Relaxed structures from a DFT study of randomly placed interstitial O atoms in W (Im-3m); 12.0 per 100 lattice sites

They can include metastable forms, forms that only their symmetry keeps from distorting, and reference structures, such as a clean host or a free molecule. Many lattices were held, and may come from another functional. Learned potentials proposed many of the starting structures, and made any amorphous part.

A periodic cell (24 O and 200 W atoms), relaxed in PBEsol with the lattice free:
224
Lattice="-3.2264 -6.3958 -12.8252 3.2215 -12.7506 6.3932 -14.5694 -1.5986 4.8219" pbc="T T T"
W -4.913 -8.04 -11.232
O -3.107 -5.853 -11.224
W -6.481 -9.575 -9.621
W -3.314 -9.576 -9.637
W -6.464 -6.41 -9.643
W -3.348 -6.44 -9.364
W -14.801 -7.928 -8.298
W -1.733 -14.33 -8.021
W -4.897 -11.159 -8.011
W -8.065 -11.149 -8.007
W -1.774 -11.133 -8.02
W -1.932 -8.062 -7.988
W -11.148 -7.971 -7.979
W -8.032 -7.998 -8.016
W -4.939 -8.008 -7.987
W -4.913 -4.813 -8.014
O -13.035 -7.663 -7.295
W -9.624 -12.766 -6.488
W -12.96 -12.634 -6.526
W -6.443 -9.6 -6.45
W -6.404 -15.968 -6.406
W -3.282 -15.957 -6.421
W -6.429 -12.779 -6.437
W -3.3 -12.763 -6.431
W -16.211 -9.692 -6.398
W -12.878 -9.565 -6.382
W -9.645 -9.59 -6.441
W -3.304 -9.592 -6.402
W -9.577 -6.429 -6.376
W -6.456 -6.402 -6.414
O -15.283 -7.78 -6.34
W -3.289 -6.405 -6.34
W -12.582 -6.278 -5.871
O -1.704 -3.216 -5.773
O -12.921 -14.191 -5.226
W -7.95 -17.56 -4.876
W -10.996 -14.51 -4.896
W -7.948 -14.401 -4.891
W -14.612 -11.163 -4.892
W -8.006 -11.209 -4.886
W -4.851 -11.198 -4.863
W -11.277 -11.142 -4.889
W -7.998 -8.083 -4.859
W -4.803 -17.572 -4.835
W -1.679 -17.543 -4.836
W -4.834 -14.386 -4.849
W -1.7 -14.357 -4.83
W -14.868 -14.232 -4.796
W -1.717 -11.175 -4.844
W -4.868 -7.996 -4.823
W -1.692 -7.999 -4.802
W -7.953 -4.836 -4.847
W -4.865 -4.821 -4.796
W -11.131 -8.077 -4.712
W -1.641 -4.908 -4.728
W -10.987 -4.838 -4.598
W -14.59 -8.026 -4.469
O -11.404 -12.852 -3.805
W -9.729 -19.136 -3.506
W -9.598 -16.054 -3.388
W -9.414 -12.824 -3.397
W -6.374 -12.794 -3.28
W -3.27 -12.778 -3.282
W -0.039 -12.76 -3.267
W -6.398 -9.638 -3.331
W -3.263 -9.577 -3.282
W -0.091 -9.612 -3.288
W -9.529 -6.766 -3.282
W -6.403 -6.419 -3.279
W -6.373 -19.149 -3.202
W -6.412 -15.987 -3.226
W -3.261 -15.962 -3.247
W -13.105 -15.913 -3.218
W -0.111 -15.906 -3.183
W -9.582 -9.755 -3.238
W -12.628 -9.669 -3.2
W -3.256 -6.429 -3.193
W -6.451 -3.157 -3.221
W -13.288 -12.708 -3.079
W -16.296 -6.46 -3.139
W -12.805 -6.463 -3.071
W -3.288 -3.32 -3.079
O -14.552 -9.331 -2.872
O -9.763 -4.88 -2.673
O -9.736 -17.712 -2.097
W -11.737 -17.598 -1.97
W -7.907 -14.383 -1.79
W -14.738 -17.452 -1.655
W -1.691 -14.395 -1.688
W -7.964 -11.244 -1.684
W -4.828 -11.204 -1.703
W -1.657 -11.155 -1.726
W -8.015 -8.251 -1.703
W -7.78 -17.67 -1.594
W -4.765 -17.578 -1.629
W -11.721 -14.585 -1.585
W -4.842 -14.387 -1.648
W -14.779 -14.341 -1.611
O -10.481 -12.936 -1.628
W -14.648 -11.156 -1.567
W -11.237 -11.045 -1.562
W -4.865 -7.973 -1.649
W -1.677 -8.042 -1.63
W -14.347 -4.846 -1.576
W -4.895 -4.774 -1.617
W -1.681 -4.789 -1.604
W -8.012 -4.473 -1.586
W -1.648 -1.666 -1.598
O -9.829 -15.289 -1.522
W -11.267 -7.998 -1.534
W -11.353 -4.797 -1.452
W -14.561 -7.911 -1.44
O -8.309 -6.372 -1.137
O -1.594 -12.741 -0.466
W -6.445 -9.669 -0.326
W -3.218 -9.65 -0.229
W -3.303 -6.324 -0.157
O -11.094 -18.112 -0.053
W -0.339 -15.994 -0.122
W 0.311 -12.659 -0.083
W -6.501 -6.279 -0.07
W -13.102 -18.778 -0.027
W -6.349 -16.004 0.018
W -3.318 -15.954 -0.029
W -13.115 -15.907 0.026
O -8.229 -15.173 0.05
W -13.224 -12.789 -0.046
W -3.488 -12.781 0.018
W -6.434 -12.746 0.001
W -12.918 -9.595 0.001
W -9.673 -9.588 0.004
W -0.054 -9.621 -0.035
W -3.273 -3.196 0.02
W -0.055 -3.202 0.028
W -6.425 -3.149 0.02
W -9.392 -12.624 0.115
W -12.908 -6.421 0.107
W -0.236 -6.325 0.116
W -9.689 -3.15 0.064
W -9.787 -6.364 0.218
W -9.802 -16.414 0.315
O -11.32 -12.905 0.56
W -1.882 -14.382 1.622
W -4.912 -14.349 1.601
W -4.823 -11.313 1.609
W -11.225 -11.126 1.589
W -8.038 -11.137 1.63
O -4.093 -9.425 1.587
O -6.508 -9.159 1.578
W -14.611 -8.057 1.594
W -1.457 -8.053 1.58
W -11.263 -7.96 1.63
W -5.163 -7.69 1.604
O -3.266 -7.282 1.596
W -4.878 -4.703 1.608
W -1.676 -4.722 1.615
W -4.771 -1.587 1.614
W -11.333 -14.563 1.706
W -1.542 -11.173 1.658
W -8.172 -7.918 1.671
W -14.563 -4.905 1.671
W -11.303 -4.739 1.668
W -8.081 -4.683 1.659
W -7.759 -1.573 1.664
W -8.021 -14.28 1.792
W -11.482 -17.636 1.929
O 0.046 -14.515 2.043
W -12.961 -9.897 2.954
W -12.986 -15.951 3.195
W -12.933 -12.82 3.179
W -0.044 -12.763 3.177
W -9.631 -12.724 3.206
W -6.422 -12.657 3.241
W -3.22 -12.735 3.189
W -0.037 -9.57 3.196
W -9.654 -9.51 3.203
W -9.667 -6.291 3.223
W -0.126 -6.341 3.221
W -12.911 -6.209 3.243
W -12.998 -3.236 3.208
W -9.687 -3.199 3.237
W -6.4 -3.167 3.223
W -9.608 -15.973 3.261
W -6.383 -15.672 3.26
W -6.518 -6.262 3.257
W -3.273 -6.313 3.344
W -3.152 -9.643 3.367
O -13.578 -8.065 3.357
W -6.484 -9.547 3.514
W -11.182 -14.335 4.736
O -12.178 -9.437 4.727
W -8.073 -14.306 4.837
W -1.624 -14.339 4.829
W -4.794 -14.234 4.816
W -11.282 -11.258 4.76
W -1.591 -11.187 4.827
W 1.497 -11.161 4.847
W -8.103 -11.132 4.819
W -4.786 -11.127 4.819
W -1.633 -7.977 4.806
W -8.036 -7.915 4.8
W -4.817 -7.941 4.81
W -11.191 -7.687 4.796
W -8.093 -4.691 4.814
W -11.313 -4.634 4.811
W 3.103 -12.836 6.143
W -12.658 -15.773 6.256
W -12.908 -12.694 6.322
W -9.664 -12.742 6.314
W -6.434 -12.641 6.33
W -9.685 -15.992 6.414
W -0.016 -12.772 6.393
W -3.165 -12.74 6.403
W -6.36 -9.604 6.4
W -9.628 -9.515 6.394
W -13.019 -6.339 6.407
W -13.04 -9.488 6.505
O -6.477 -14.141 7.68
W -8.182 -11.127 7.926
W -11.406 -10.801 7.903
W -11.361 -14.636 7.985
W -8.42 -14.345 7.981
O -11.77 -12.723 8.098
W -9.898 -12.742 9.517

A periodic cell (24 O and 200 W atoms), relaxed in PBEsol with the lattice free:
224
Lattice="-0.0153 -6.406 -12.8304 -12.9601 -6.3414 3.1595 -6.531 12.7491 -6.3916" pbc="T T T"
W -8.116 4.78 -17.615
W -9.46 3.117 -16.181
W -13.203 3.099 -15.996
W -6.469 3.148 -16.013
O -11.317 3.647 -15.868
W -6.561 6.336 -15.934
O -17.882 0.106 -15.484
W -11.581 -1.617 -14.573
W -17.88 -1.675 -14.493
W -8.501 -1.573 -14.498
W -14.716 -1.547 -14.53
W -4.872 1.548 -14.451
W -7.988 1.561 -14.463
W -4.644 -1.585 -14.419
O -10.16 -0.163 -14.427
W -11.752 1.291 -14.376
W -14.739 1.566 -14.414
O -9.929 2.192 -14.445
W -8.194 4.81 -14.419
W -11.406 4.951 -14.352
O -6.599 -1.995 -14.291
W -17.909 1.643 -14.174
O -11.429 -3.218 -13.328
W -16.184 -6.306 -12.857
W -16.277 -3.188 -12.884
W -13.32 -2.906 -12.889
W -6.552 -0.101 -12.861
W -6.754 3.085 -12.886
W -13.018 3.317 -12.949
W -3.309 -6.352 -12.764
W -0.283 -6.385 -12.783
W -9.778 -6.334 -12.795
W -3.259 -3.2 -12.816
W -3.174 -0.064 -12.846
W -16.284 -0.025 -12.824
W -16.273 3.198 -12.84
W -6.56 6.336 -12.8
W -9.761 6.388 -12.828
W -6.5 -6.332 -12.694
W -6.465 -3.277 -12.706
W -9.55 -3.232 -12.715
W -13.156 -0.073 -12.734
W -9.81 3.211 -12.708
O -5.413 4.6 -12.713
W -9.678 -0.108 -12.491
O -12.843 -4.657 -12.073
W -4.937 1.264 -11.522
W -17.845 -1.64 -11.447
O -13.048 1.999 -11.427
W -14.527 -7.91 -11.267
W -11.341 -7.905 -11.253
W -14.694 -4.767 -11.26
W -14.717 4.753 -11.262
W -8.092 -7.939 -11.192
W -4.833 -7.943 -11.185
W -8.068 -4.79 -11.157
W -1.639 -4.791 -11.193
W -4.858 -1.657 -11.216
W -14.945 1.524 -11.184
W -11.153 1.52 -11.187
W -8.119 1.518 -11.238
W -17.949 1.553 -11.198
O -4.33 3.113 -11.182
W -11.32 4.773 -11.241
W -8.2 4.775 -11.186
W -8.036 7.831 -11.213
W -4.849 -4.798 -11.14
W -14.702 -1.58 -11.145
W -11.382 -1.597 -11.108
W -8.096 -1.648 -11.141
W -11.15 -4.802 -11.019
W -4.916 4.976 -10.837
O -11.386 -10.44 -9.655
W -13.143 -9.507 -9.663
W -9.624 -9.505 -9.665
W -16.076 -3.274 -9.671
W -3.25 -3.196 -9.684
O -5.579 1.714 -9.691
W -19.476 3.148 -9.685
W -13.038 3.135 -9.747
W -16.35 3.163 -9.663
W -12.93 -6.397 -9.59
W -9.706 -6.407 -9.597
W -6.509 -6.348 -9.592
W -3.211 -6.336 -9.614
W -12.954 -3.178 -9.604
W -9.689 -3.199 -9.555
W -6.478 -3.207 -9.595
W -13.004 -0.076 -9.577
W -6.532 -0.093 -9.614
W -16.259 0 -9.592
W -3.154 -0.044 -9.634
W -9.766 3.16 -9.633
W -9.747 6.376 -9.617
W -6.469 9.334 -9.645
W -9.748 -0.059 -9.533
W -6.768 3.312 -9.55
W -13.021 6.099 -9.49
W -6.559 6.372 -9.529
O -6.523 11.125 -8.836
W -14.581 -7.971 -8.061
W -14.508 -4.827 -8.072
W -4.824 -1.593 -8.094
W -1.606 -1.621 -8.074
W -14.643 1.594 -8.081
W -11.444 1.598 -8.089
W -8.261 1.599 -8.079
W -14.926 4.686 -8.121
W -11.133 4.724 -8.068
W -17.914 4.769 -8.115
W -8.112 -7.966 -8.042
W -11.356 -7.934 -8.035
W -11.341 -4.795 -8.028
W -8.088 -4.802 -8.01
W -4.872 -4.768 -8.03
W -1.636 -4.797 -8.024
W -14.574 -1.565 -8.014
W -11.398 -1.614 -8.032
W -8.098 -1.634 -8.046
W -4.643 1.495 -7.973
W -17.859 1.586 -8.046
W -8.174 4.828 -7.995
W -4.889 7.945 -7.952
W -11.307 7.953 -7.975
W -4.948 4.76 -7.941
W -8.098 7.944 -7.934
O -13.039 4.909 -7.59
W -3.271 -3.149 -6.714
W -12.946 -6.403 -6.458
W -9.771 -6.417 -6.486
W -12.942 -3.259 -6.507
W -9.716 -3.211 -6.487
W -6.446 -3.122 -6.489
W -13.047 0.036 -6.509
W -6.278 -0.008 -6.509
W -9.964 0.055 -6.497
W -13.05 3.117 -6.481
W -6.839 3.136 -6.521
W -16.235 6.371 -6.491
W -9.76 6.386 -6.464
W -12.997 -9.547 -6.446
W -6.506 -6.344 -6.447
W -16.044 -3.183 -6.408
W -3.122 -0.02 -6.42
W -16.243 0.069 -6.38
W -16.283 3.168 -6.449
W -9.838 3.175 -6.449
W -2.999 3.15 -6.438
W -6.503 6.355 -6.403
W -13.002 6.498 -6.369
W -9.707 9.528 -6.294
W -6.47 9.522 -6.33
O -4.93 3.518 -6.14
O -8.122 -0.161 -5.805
W -8.32 -4.856 -4.969
W -4.99 1.672 -5.013
W -11.389 -8.004 -4.879
W -14.535 -4.805 -4.928
W -11.354 -4.804 -4.947
W -11.088 -1.612 -4.932
W -1.622 -1.597 -4.891
W -14.847 -1.541 -4.879
W -4.839 -1.447 -4.861
W -14.648 1.641 -4.858
W -11.429 1.646 -4.902
W -8.172 1.663 -4.85
W -17.673 4.736 -4.88
W -14.616 4.764 -4.886
W -11.387 4.754 -4.867
W -8.123 4.779 -4.855
W -4.636 -4.6 -4.799
O -2.79 -3.369 -4.825
W -11.364 7.914 -4.822
W -8.051 7.933 -4.83
W -14.648 7.983 -4.827
W -4.892 7.967 -4.794
W -7.992 -1.796 -4.691
O -12.951 -1.043 -4.69
W -1.674 1.618 -4.746
W -4.875 4.895 -4.675
O -6.429 -5.402 -4.619
W -9.753 6.319 -3.549
W -12.951 -2.888 -3.438
W -12.949 -6.521 -3.282
W -9.803 -6.412 -3.297
O -7.917 -3.674 -3.35
W -9.901 -3.163 -3.289
W -5.986 -3.071 -3.254
W -9.839 0.114 -3.279
W -6.513 0.131 -3.296
W -13.078 3.226 -3.298
W -9.787 3.206 -3.315
W -16.027 6.348 -3.341
W -13.046 6.373 -3.326
W -6.472 6.434 -3.252
W -3.171 -0.173 -3.192
W -16.231 0.069 -3.211
O -4.041 1.613 -3.249
W -16.242 3.207 -3.245
W -6.622 3.221 -3.228
W -3.149 3.388 -3.176
W -13.021 0.171 -3.097
W -3.108 -3.225 -2.888
O -12.96 -4.644 -2.615
W -11.353 1.617 -1.784
W -11.203 -4.741 -1.683
W -11.408 -1.558 -1.653
W -8.474 -1.254 -1.671
W -14.67 1.671 -1.673
W -8.064 -4.978 -1.649
W -14.592 -1.516 -1.636
O -6.534 -0.993 -1.595
W -1.576 1.622 -1.57
W -8.18 1.678 -1.611
W -4.655 -1.602 -1.506
W -1.684 -1.587 -1.448
W -4.841 1.628 -1.406
O -7.906 -3.084 -1.028
W -12.938 -6.173 -0.071
W -12.942 -3.106 0.01
W -9.775 -3.103 -0.04
W -12.944 -0.061 -0.043
W -6.255 -3.219 0.165
W -11.286 -4.742 1.322
